Relaxed crystal structures

In2BiTe (P-3m1), relaxed in r2SCAN:
{"group": "P-3m1", "cell": {"a": 4.602, "c": 16.704}, "sites": [["In", "2c", 0, 0, 0.0843], ["Bi", "2d", "1/3", "2/3", 0.1507], ["In", "2d", "1/3", "2/3", 0.3226], ["Te", "2d", "1/3", "2/3", 0.6047]]}

Ba3In4Bi4 (Immm), relaxed in r2SCAN+rVV10:
{"group": "Immm", "cell": {"a": 4.775, "b": 9.809, "c": 16.473}, "sites": [["Ba", "2a", 0, 0, 0], ["Ba", "4j", 0.5, 0, 0.386], ["In", "8l", 0, 0.295, 0.3197], ["Bi", "4h", 0, 0.2216, 0.5], ["Bi", "4i", 0, 0, 0.219]]}
